Relaxed structures: I-43d Sc4C3(110) on Fm-3m Xe(110)

2 cells of Sc4C3(110) on 3 of Xe(110), with [001] along [1-1-2]; the film is strained by +4.2% and +4.2% in the plane and −2.1% along its normal. The learned potential PET-MAD placed the film on the substrate, for up to three pairs of terminations. DFT then relaxed up to 6 Å on each side of the interface, with the rest of the substrate held and the rest of the film rigid, and the same atoms of each slab alone.

The interface (54 C, 72 Sc and 27 Xe atoms), relaxed in r2SCAN+rVV10:
153
Lattice="4.3282 6.1209 0 -8.6563 6.1209 0 0 0 56" pbc="T T F"
Xe -4.349 6.123 7.164
Xe -0.021 6.123 7.164
Xe 4.308 6.123 7.164
Xe -2.188 3.061 9.421
Xe 2.14 3.061 9.421
Xe -2.188 9.181 9.421
Xe -4.354 6.117 11.631
Xe -0.026 6.117 11.631
Xe 4.302 6.117 11.631
Xe -2.164 3.061 13.853
Xe 2.164 3.061 13.853
Xe -2.164 9.181 13.853
Xe 0 0 16.017
Xe -4.328 6.121 16.017
Xe 0 6.121 16.017
Xe -2.164 3.061 18.181
Xe 2.164 3.061 18.181
Xe -2.164 9.181 18.181
Xe -0.004 6.102 20.191
Xe -8.639 6.114 20.348
Xe -4.346 6.137 20.266
Xe -2.183 3.023 22.299
Xe -2.26 9.188 22.541
Xe -6.435 9.222 22.58
Xe -0.133 6.132 24.214
Xe -4.214 5.9 24.386
Xe -0.05 0.236 24.645
Sc 0.019 3.38 25.987
Sc -2.09 9.85 26.128
Sc -5.54 7.986 26.637
Sc 0.898 7.963 26.689
C -1.796 3.25 26.891
C -3.935 9.405 26.895
C 1.318 2.803 27.504
C -0.858 8.951 27.558
C -5.051 6.438 28.199
C 1.441 6.471 28.263
Sc -1.023 1.7 28.409
Sc -3.139 7.821 28.356
Sc -2.873 4.432 28.558
Sc -5.016 10.546 28.563
Sc 0.39 4.491 28.771
Sc -6.115 4.48 28.872
Sc -6.612 7.633 29.337
Sc -0.112 7.636 29.391
C -8.416 6.312 29.482
C -1.926 6.311 29.475
C -1.687 3.129 30.038
C -3.835 9.229 30.027
C -5.027 4.018 30.719
C 1.467 4.007 30.668
Sc 2.246 6.137 30.752
Sc -4.234 6.155 30.758
Sc -1.115 5.319 31.248
Sc -0.021 2.349 31.3
Sc -2.189 8.461 31.312
Sc -3.283 11.455 31.267
Sc -3.211 3.122 31.735
Sc -5.382 9.236 31.714
C -6.115 7.075 31.792
C 0.377 7.075 31.792
C -2.822 5.982 32.51
C 3.67 5.982 32.51
C -0.695 3.233 33.227
Sc -5.391 4.661 33.24
Sc 1.101 4.661 33.24
C -2.859 9.354 33.227
Sc -7.228 7.419 33.717
Sc -0.736 7.419 33.717
Sc -1.815 1.295 33.782
Sc -3.979 7.416 33.782
C -3.947 3.24 34.277
Sc -2.14 4.657 34.256
C -6.111 9.361 34.277
Sc -4.304 10.778 34.256
C -6.078 5.976 34.993
C 0.414 5.976 34.993
C -0.716 0.959 35.718
Sc 0.032 3.126 35.733
C -2.881 7.08 35.718
Sc -2.132 9.247 35.733
Sc -3.249 2.318 36.206
Sc -5.413 8.439 36.206
Sc -4.336 5.378 36.268
Sc 2.156 5.378 36.268
Sc -7.547 6.186 36.744
Sc -1.055 6.186 36.744
C -1.787 4.015 36.77
C -3.951 10.136 36.77
C 1.506 2.922 37.487
C -0.658 9.043 37.487
Sc -1.063 1.6 38.218
C -5.023 6.294 38.204
C 1.469 6.294 38.204
Sc -3.227 7.721 38.218
Sc -2.9 4.359 38.694
Sc -5.064 10.48 38.694
Sc -6.143 4.356 38.759
Sc 0.349 4.356 38.759
Sc -6.468 7.718 39.233
Sc 0.024 7.718 39.233
C -8.275 6.3 39.255
C -1.783 6.3 39.255
C -1.75 2.916 39.97
C -3.914 9.037 39.97
C -5.045 4.02 40.696
C 1.447 4.02 40.696
Sc -4.296 6.186 40.71
Sc 2.197 6.186 40.71
Sc -0.008 2.318 41.245
Sc -7.577 5.379 41.183
Sc -1.085 5.379 41.183
Sc -2.172 8.439 41.245
Sc -3.219 3.126 41.721
C -6.115 7.075 41.747
C 0.377 7.075 41.747
Sc -5.383 9.247 41.721
C -2.822 5.982 42.464
C 3.67 5.982 42.464
C -0.695 3.233 43.181
Sc -5.391 4.661 43.195
Sc 1.101 4.661 43.195
C -2.859 9.354 43.181
Sc -7.219 7.416 43.647
Sc -0.727 7.416 43.647
Sc -4.04 7.382 43.708
Sc 2.453 7.382 43.708
C -3.916 3.228 44.19
Sc -2.186 4.702 44.218
C -6.08 9.349 44.19
Sc -4.35 10.823 44.218
C -5.961 6.078 44.901
C 0.531 6.078 44.901
C -0.717 0.856 45.507
C -2.881 6.977 45.507
Sc -0.025 2.994 45.618
Sc -2.189 9.115 45.618
Sc -3.174 2.412 46.119
Sc -5.338 8.533 46.119
Sc -4.326 5.449 46.451
Sc 2.166 5.449 46.451
Sc -7.525 6.29 46.588
Sc -1.032 6.29 46.588
C -1.661 4.068 46.708
C -3.825 10.189 46.708
C 1.471 2.841 47.386
C -0.693 8.963 47.386
C -5.799 6.12 48.029
C 0.693 6.12 48.029
Sc -0.085 4.104 48.354
Sc -2.249 10.225 48.354
Sc -6.066 7.958 48.883
Sc 0.426 7.958 48.883

The strained slab of I-43d Sc4C3(110) alone (54 C and 72 Sc atoms), relaxed in r2SCAN+rVV10:
126
Lattice="4.3282 6.1209 0 -8.6563 6.1209 0 0 0 35.84" pbc="T T F"
Sc 0.066 3.685 6.527
Sc -2.095 9.815 6.532
Sc -5.566 8.008 7.075
Sc 0.925 8.006 7.076
C -1.771 3.296 7.357
C -3.933 9.419 7.358
C 1.318 2.842 7.988
C -0.846 8.963 7.99
C -5.055 6.459 8.652
C 1.438 6.46 8.655
Sc -0.986 1.71 8.793
Sc -3.148 7.831 8.791
Sc -2.866 4.452 8.976
Sc -5.029 10.573 8.977
Sc -6.117 4.491 9.286
Sc 0.376 4.492 9.283
Sc -6.606 7.645 9.79
Sc -0.114 7.645 9.792
C -8.422 6.33 9.93
C -1.93 6.329 9.929
C -1.694 3.116 10.472
C -3.858 9.236 10.471
C -5.053 4.045 11.165
C 1.439 4.045 11.164
Sc -4.238 6.172 11.193
Sc 2.254 6.172 11.193
Sc -0.032 2.356 11.741
Sc -1.119 5.342 11.7
Sc -2.196 8.477 11.742
Sc -3.283 11.463 11.701
Sc -3.227 3.138 12.16
C -6.124 7.095 12.233
C 0.368 7.095 12.233
Sc -5.391 9.259 12.159
C -2.831 6.002 12.95
C 3.661 6.002 12.95
C -0.704 3.253 13.668
Sc -5.4 4.68 13.681
Sc 1.092 4.68 13.681
C -2.868 9.373 13.668
Sc -1.824 1.315 14.222
Sc -7.237 7.439 14.158
Sc -3.988 7.436 14.222
Sc -0.745 7.439 14.158
C -3.956 3.259 14.718
Sc -2.149 4.676 14.697
C -6.12 9.38 14.718
Sc -4.313 10.797 14.697
C -6.087 5.996 15.433
C 0.405 5.996 15.433
C -0.725 0.979 16.159
Sc 0.024 3.145 16.174
C -2.89 7.1 16.159
Sc -2.141 9.266 16.174
Sc -3.258 2.338 16.646
Sc -5.422 8.459 16.646
Sc -4.345 5.398 16.708
Sc 2.147 5.398 16.708
C -1.796 4.034 17.21
Sc -7.556 6.206 17.184
Sc -1.064 6.206 17.184
C -3.96 10.155 17.21
C 1.497 2.941 17.927
C -0.667 9.062 17.927
C -5.032 6.313 18.645
C 1.46 6.313 18.645
Sc -1.072 1.62 18.658
Sc -3.236 7.741 18.658
Sc -2.909 4.378 19.135
Sc -5.073 10.499 19.135
Sc -6.152 4.375 19.2
Sc 0.34 4.375 19.2
C -8.284 6.319 19.695
C -1.792 6.319 19.695
Sc -6.477 7.737 19.674
Sc 0.015 7.737 19.674
C -1.759 2.935 20.411
C -3.923 9.056 20.411
C -5.054 4.039 21.136
C 1.438 4.039 21.136
Sc -4.305 6.206 21.151
Sc 2.188 6.206 21.151
Sc -7.586 5.398 21.624
Sc -1.094 5.398 21.624
Sc -0.017 2.337 21.686
Sc -2.181 8.458 21.686
Sc -3.228 3.145 22.162
C -6.124 7.095 22.187
C 0.368 7.095 22.187
Sc -5.392 9.266 22.162
C -2.831 6.002 22.905
C 3.661 6.002 22.905
C -0.704 3.253 23.622
Sc -5.4 4.68 23.636
Sc 1.092 4.68 23.636
C -2.868 9.373 23.622
Sc -7.228 7.435 24.088
Sc -4.049 7.401 24.148
Sc -0.736 7.435 24.088
Sc 2.444 7.401 24.148
C -3.925 3.248 24.63
C -6.089 9.368 24.63
Sc -2.195 4.721 24.659
Sc -4.359 10.842 24.659
C -5.97 6.097 25.342
C 0.522 6.097 25.342
C -0.726 0.876 25.948
C -2.89 6.997 25.948
Sc -0.034 3.014 26.058
Sc -2.198 9.135 26.058
Sc -3.183 2.432 26.56
Sc -5.347 8.553 26.56
Sc -4.335 5.469 26.892
Sc 2.157 5.469 26.892
Sc -7.534 6.31 27.029
Sc -1.041 6.31 27.029
C -1.67 4.087 27.149
C -3.834 10.208 27.149
C 1.462 2.861 27.827
C -0.702 8.982 27.827
C -5.808 6.139 28.469
C 0.684 6.139 28.469
Sc -0.094 4.124 28.794
Sc -2.259 10.245 28.794
Sc -6.075 7.978 29.324
Sc 0.417 7.978 29.324

The interface (54 C, 72 Sc and 27 Xe atoms), relaxed in r2SCAN+rVV10:
153
Lattice="4.3282 6.1209 0 -8.6563 6.1209 0 0 0 56" pbc="T T F"
Xe -4.349 6.123 6.94
Xe -0.021 6.123 6.94
Xe 4.308 6.123 6.94
Xe -2.188 3.061 9.197
Xe 2.14 3.061 9.197
Xe -2.188 9.181 9.197
Xe -4.354 6.117 11.408
Xe -0.026 6.117 11.408
Xe 4.302 6.117 11.408
Xe -2.164 3.061 13.63
Xe 2.164 3.061 13.63
Xe -2.164 9.181 13.63
Xe 0 0 15.794
Xe -4.328 6.121 15.794
Xe 0 6.121 15.794
Xe -2.164 3.061 17.958
Xe 2.164 3.061 17.958
Xe -2.164 9.181 17.958
Xe 4.311 6.123 20.032
Xe -4.333 6.136 20.122
Xe 0.003 6.148 20.124
Xe 2.067 3.074 22.249
Xe -2.128 9.174 22.292
Xe -2.187 3.158 22.433
Xe -4.363 12.075 24.126
Xe 0.04 6.171 24.394
Xe -4.484 6.35 24.423
Sc 0.772 1.144 26.893
Sc -1.552 7.268 26.969
C 0.907 3.234 27.28
C -1.745 9.373 27.286
Sc -5.242 5.198 27.709
Sc 1.371 5.311 27.704
C -3.078 6.052 28.113
C 3.42 6.422 28.117
Sc -5.739 9.072 28.59
Sc -3.497 3.045 28.707
C -6.426 6.947 28.699
C 0.026 7.051 28.707
Sc -0.036 2.493 29.16
Sc -2.194 8.675 29.256
Sc -3.672 11.582 29.306
Sc -1.405 5.442 29.369
Sc -4.359 6.447 29.923
C -4.982 4.079 30.021
C 1.52 4.164 29.968
Sc 2.075 6.481 29.988
C -1.886 3.037 30.38
C -4.143 9.065 30.383
C 0.145 0.284 31.274
C -2.028 6.411 31.293
Sc -6.704 7.823 31.276
Sc -0.253 7.842 31.301
Sc -6.303 4.536 31.726
Sc 0.202 4.511 31.712
Sc -5.286 10.524 31.731
Sc -3.12 4.422 31.754
Sc -1.236 1.764 32.306
C -5.244 6.431 32.295
C 1.249 6.431 32.295
Sc -3.427 7.877 32.3
C 1.284 3.05 33.013
C -0.88 9.171 33.013
C -2.017 4.139 33.73
Sc -7.761 6.308 33.743
Sc -1.269 6.308 33.743
C -4.181 10.26 33.73
Sc -4.548 5.496 34.22
Sc 1.944 5.496 34.22
Sc -5.634 8.558 34.285
Sc 0.858 8.558 34.285
C -0.927 1.075 34.78
Sc -0.192 3.251 34.759
C -3.091 7.196 34.78
Sc -2.356 9.372 34.759
C -6.292 6.099 35.496
C 0.2 6.099 35.496
C -4.153 3.361 36.221
C 2.339 3.361 36.221
Sc -2.36 4.789 36.236
Sc -4.524 10.91 36.236
Sc -4.192 7.547 36.709
Sc 2.301 7.547 36.709
Sc -7.436 7.542 36.771
Sc -0.944 7.542 36.771
Sc -5.604 4.784 37.246
Sc 0.888 4.784 37.246
C -0.915 3.37 37.273
C -3.08 9.491 37.273
C -3.044 6.111 37.99
C 3.449 6.111 37.99
Sc -3.433 3.248 38.721
C -6.345 7.199 38.707
C 0.148 7.199 38.707
Sc -5.597 9.369 38.721
Sc -0.22 2.436 39.197
Sc -2.385 8.557 39.197
Sc -1.306 5.497 39.262
Sc -3.47 11.618 39.262
Sc -4.52 6.312 39.736
Sc 1.972 6.312 39.736
C -5.255 4.136 39.757
C 1.237 4.136 39.757
C -1.964 3.039 40.473
C -4.128 9.16 40.473
C 0.175 0.3 41.199
C -1.989 6.421 41.199
Sc -6.688 7.85 41.213
Sc -0.196 7.85 41.213
Sc -3.108 4.482 41.748
Sc 0.136 4.486 41.686
Sc -5.272 10.603 41.748
Sc -2.028 10.607 41.686
Sc -1.276 1.723 42.224
C -5.244 6.431 42.25
C 1.249 6.431 42.25
Sc -3.44 7.844 42.224
C 1.284 3.05 42.967
C -0.88 9.171 42.967
C -2.017 4.139 43.684
Sc -7.761 6.308 43.698
Sc -1.269 6.308 43.698
C -4.181 10.26 43.684
Sc -3.447 2.475 44.227
Sc -4.609 5.456 44.204
Sc 1.884 5.456 44.204
Sc -5.611 8.596 44.227
C -0.936 1.031 44.712
Sc -0.194 3.213 44.671
C -3.1 7.152 44.712
Sc -2.358 9.334 44.671
C -6.351 6.045 45.57
C 0.142 6.045 45.57
C -4.254 3.564 45.989
C 2.238 3.564 45.989
Sc -2.327 4.894 46.076
Sc -4.491 11.015 46.076
Sc -4.201 7.388 46.676
Sc 2.291 7.388 46.676
Sc -7.407 7.738 46.697
Sc -0.915 7.738 46.697
Sc -5.769 4.647 47.273
Sc 0.723 4.647 47.273
C -1.015 3.158 47.374
C -3.179 9.279 47.374
C -3.054 5.987 47.913
C 3.438 5.987 47.913
Sc -3.126 3.682 48.389
Sc -5.29 9.803 48.389
C -6.812 8.319 48.672
C -0.32 8.319 48.672
Sc -0.194 1.709 49.066
Sc -2.358 7.83 49.066

The strained slab of I-43d Sc4C3(110) alone (54 C and 72 Sc atoms), relaxed in r2SCAN+rVV10:
126
Lattice="4.3282 6.1209 0 -8.6563 6.1209 0 0 0 35.84" pbc="T T F"
Sc -7.819 7.253 6.841
Sc -1.327 7.253 6.841
C 0.919 3.216 7.244
C -1.244 9.337 7.244
Sc -5.053 5.261 7.688
Sc 1.44 5.261 7.688
C -2.995 6.398 8.063
C 3.497 6.398 8.063
Sc -3.497 2.923 8.548
Sc -5.661 9.044 8.548
C -6.378 6.958 8.669
C 0.114 6.958 8.669
Sc 0.018 2.485 9.109
Sc -2.146 8.606 9.109
Sc -1.436 5.456 9.266
Sc -3.6 11.577 9.266
C -4.868 4.118 9.93
C 1.624 4.118 9.93
Sc -4.324 6.483 9.938
Sc 2.168 6.483 9.938
C -1.846 2.991 10.313
C -4.01 9.112 10.313
C 0.188 0.287 11.217
C -1.976 6.408 11.217
Sc -6.678 7.825 11.223
Sc -0.186 7.825 11.222
Sc -6.229 4.518 11.626
Sc 0.264 4.518 11.626
Sc -3.061 4.396 11.667
Sc -5.225 10.516 11.667
Sc -1.184 1.774 12.247
C -5.185 6.428 12.227
C 1.308 6.429 12.227
Sc -3.348 7.894 12.247
C 1.343 3.048 12.944
C -0.821 9.169 12.944
C -1.958 4.137 13.661
Sc -7.702 6.306 13.675
Sc -1.21 6.306 13.675
C -4.122 10.258 13.661
Sc -3.411 2.435 14.216
Sc -4.49 5.494 14.152
Sc 2.003 5.494 14.152
Sc -5.575 8.556 14.216
C -0.868 1.073 14.712
Sc -0.133 3.249 14.691
C -3.032 7.194 14.712
Sc -2.297 9.37 14.691
C -6.233 6.097 15.427
C 0.259 6.097 15.427
C -4.094 3.359 16.153
Sc -2.301 4.787 16.167
C -6.258 9.48 16.153
Sc -4.465 10.908 16.167
Sc -1.969 1.424 16.64
Sc -4.133 7.545 16.64
Sc -7.378 7.54 16.702
Sc -0.885 7.54 16.702
C -0.857 3.368 17.204
Sc -5.545 4.782 17.178
Sc 0.947 4.782 17.178
C -3.021 9.489 17.204
C -2.985 6.108 17.921
C 3.507 6.108 17.921
C -6.286 7.197 18.639
C 0.207 7.197 18.639
Sc -3.374 3.245 18.652
Sc -5.538 9.367 18.652
Sc -0.162 2.433 19.129
Sc -2.326 8.554 19.129
Sc -7.739 5.495 19.193
Sc -1.247 5.495 19.193
C -5.196 4.134 19.689
C 1.296 4.134 19.689
Sc -4.462 6.309 19.668
Sc 2.031 6.309 19.668
C -1.905 3.037 20.404
C -4.069 9.158 20.404
C -8.422 6.419 21.13
C -1.93 6.419 21.13
Sc -6.63 7.848 21.145
Sc -0.137 7.848 21.145
Sc -6.297 4.484 21.618
Sc 0.195 4.484 21.618
Sc -3.049 4.479 21.68
Sc -5.213 10.601 21.68
Sc -1.217 1.721 22.155
C -5.185 6.428 22.181
C 1.308 6.429 22.181
Sc -3.381 7.842 22.155
C 1.343 3.048 22.899
C -0.821 9.169 22.899
C -1.958 4.137 23.616
Sc -7.702 6.306 23.63
Sc -1.21 6.306 23.63
C -4.122 10.258 23.616
Sc -4.55 5.454 24.136
Sc 1.943 5.454 24.136
Sc -3.388 2.473 24.159
Sc -5.552 8.594 24.159
C -0.877 1.029 24.643
Sc -0.135 3.211 24.602
C -3.041 7.15 24.643
Sc -2.299 9.332 24.602
C -6.292 6.042 25.502
C 0.2 6.042 25.502
C -4.195 3.562 25.92
C 2.297 3.562 25.92
Sc -2.268 4.891 26.008
Sc -4.433 11.012 26.008
Sc -4.142 7.386 26.608
Sc 2.35 7.386 26.608
Sc -7.348 7.736 26.629
Sc -0.856 7.736 26.629
Sc -5.71 4.645 27.205
Sc 0.782 4.645 27.205
C -0.956 3.155 27.305
C -3.12 9.276 27.305
C -2.995 5.985 27.844
C 3.497 5.985 27.844
Sc -3.067 3.68 28.321
Sc -5.231 9.8 28.321
C -6.753 8.316 28.603
C -0.261 8.316 28.603
Sc -0.135 1.706 28.997
Sc -2.299 7.827 28.997
